Relaxed structures: Co2AuS4

One point defect at a time was put into Co2AuS4: S vacancy; Co vacancy; Au vacancy. The perfect cell has 28 atoms. Its lattice was held, and the atoms relaxed.

Co2AuS4 (I41/amd), relaxed in r2SCAN:
{"group": "I4_1/amd", "origin": 2, "cell": {"a": 6.834, "c": 9.665}, "sites": [["Au", "4b", 0, 0.25, 0.375], ["Co", "8c", 0, 0, 0], ["S", "16h", 0, 0.0353, 0.7678]]}

A neutral S vacancy in Co2AuS4 (I41/amd), 28-atom cell, relaxed in r2SCAN:
27
Lattice="0 4.8327 -4.8327 0 4.8327 4.8327 9.6654 0 0" pbc="T T T"
S 5.87 3.817 -3.795
Co 3.607 3.628 -3.62
S 3.468 3.459 -1.374
S 6.252 6.269 -1.346
Co 3.607 1.213 -1.205
Co 1.212 3.586 -1.246
Co 8.462 5.911 -1.212
S 8.646 3.76 -1.072
S 1.019 5.853 -1.065
S 5.87 1.038 -1.015
Au 4.856 4.826 -0.006
Au 0.152 0.17 0.17
S 3.787 1.048 1.049
S 1.019 3.768 1.021
S 8.634 5.855 1.022
Co 8.462 3.62 1.078
Co 6.021 1.235 1.235
Co 1.22 5.997 1.164
S 1.366 8.229 1.348
S 8.259 1.41 1.41
S 6.252 3.486 1.437
S 3.458 6.206 1.373
Au 2.422 2.428 2.428
Au 7.219 7.247 2.415
S 1.366 6.18 3.396
Co 5.927 3.654 3.654
S 3.77 3.81 3.81

A neutral S vacancy in Co2AuS4 (I41/amd), 28-atom cell, relaxed in PBEsol:
27
Lattice="0 4.7792 -4.779 0 4.7792 4.779 9.5584 0 0" pbc="T T T"
S 5.81 3.772 -3.772
Co 3.574 3.589 -3.581
Au 7.139 2.394 -2.385
S 3.428 3.415 -1.364
S 6.185 6.195 -1.346
Co 3.574 1.198 -1.19
Co 1.197 3.56 -1.219
Co 8.354 5.858 -1.207
S 8.554 3.725 -1.055
S 5.81 1.007 -1.007
S 0.995 5.797 -1.04
Au 4.801 4.775 -0.004
Au 0.143 0.162 0.162
S 3.751 1.029 1.029
S 0.995 3.739 1.018
S 8.539 5.79 1.011
Co 8.354 3.573 1.079
Co 5.952 1.214 1.214
Co 1.21 5.939 1.16
S 1.359 8.139 1.346
S 8.159 1.4 1.4
S 6.185 3.433 1.416
S 3.418 6.143 1.364
Au 2.4 2.398 2.398
S 1.359 6.125 3.36
Co 5.874 3.59 3.59
S 3.73 3.773 3.773

A neutral Co vacancy in Co2AuS4 (I41/amd), 28-atom cell, relaxed in r2SCAN:
{"group": "P2/m", "cell": {"a": 6.834, "b": 6.834, "c": 9.665, "beta": 90.0}, "sites": [["Au", "2m", 0.2466, 0, 0.1289], ["Au", "2n", 0.2497, 0.5, 0.382], ["Co", "1b", 0, 0.5, 0], ["Co", "1e", 0.5, 0.5, 0], ["Co", "1g", 0.5, 0, 0.5], ["Co", "4o", 0.2494, 0.2471, 0.7495], ["S", "2m", 0.0433, 0, 0.7463], ["S", "2m", 0.4644, 0, 0.7343], ["S", "2n", 0.0336, 0.5, 0.768], ["S", "2n", 0.4653, 0.5, 0.7693], ["S", "4o", 0.2507, 0.2871, 0.9847], ["S", "4o", 0.2566, 0.2175, 0.5219]]}

A neutral Co vacancy in Co2AuS4 (I41/amd), 28-atom cell, relaxed in PBEsol:
{"group": "P2/m", "cell": {"a": 6.759, "b": 6.759, "c": 9.558, "beta": 90.0}, "sites": [["Au", "2m", 0.2532, 0, 0.1261], ["Au", "2n", 0.2538, 0.5, 0.3799], ["Co", "1b", 0, 0.5, 0], ["Co", "1e", 0.5, 0.5, 0], ["Co", "1g", 0.5, 0, 0.5], ["Co", "4o", 0.2442, 0.2467, 0.7477], ["S", "2m", 0.0362, 0, 0.7423], ["S", "2m", 0.4595, 0, 0.7324], ["S", "2n", 0.0318, 0.5, 0.7682], ["S", "2n", 0.4599, 0.5, 0.7693], ["S", "4o", 0.2504, 0.2877, 0.9822], ["S", "4o", 0.2534, 0.2151, 0.5197]]}

A neutral Au vacancy in Co2AuS4 (I41/amd), 28-atom cell, relaxed in r2SCAN:
{"group": "P-4m2", "cell": {"a": 6.834, "c": 9.665}, "sites": [["Au", "1c", 0.5, 0.5, 0.5], ["Au", "2g", 0, 0.5, 0.2504], ["Co", "4j", 0, 0.2508, 0.6278], ["Co", "4k", 0.245, 0.5, 0.875], ["S", "4j", 0, 0.2146, 0.3926], ["S", "4j", 0, 0.2805, 0.8613], ["S", "4k", 0.2136, 0.5, 0.6446], ["S", "4k", 0.2846, 0.5, 0.1075]]}

A neutral Au vacancy in Co2AuS4 (I41/amd), 28-atom cell, relaxed in PBEsol:
{"group": "P-4m2", "cell": {"a": 6.759, "c": 9.558}, "sites": [["Au", "1c", 0.5, 0.5, 0.5], ["Au", "2g", 0, 0.5, 0.2506], ["Co", "4j", 0, 0.2507, 0.6277], ["Co", "4k", 0.2455, 0.5, 0.875], ["S", "4j", 0, 0.2135, 0.3938], ["S", "4j", 0, 0.2811, 0.861], ["S", "4k", 0.2125, 0.5, 0.6452], ["S", "4k", 0.2861, 0.5, 0.1071]]}
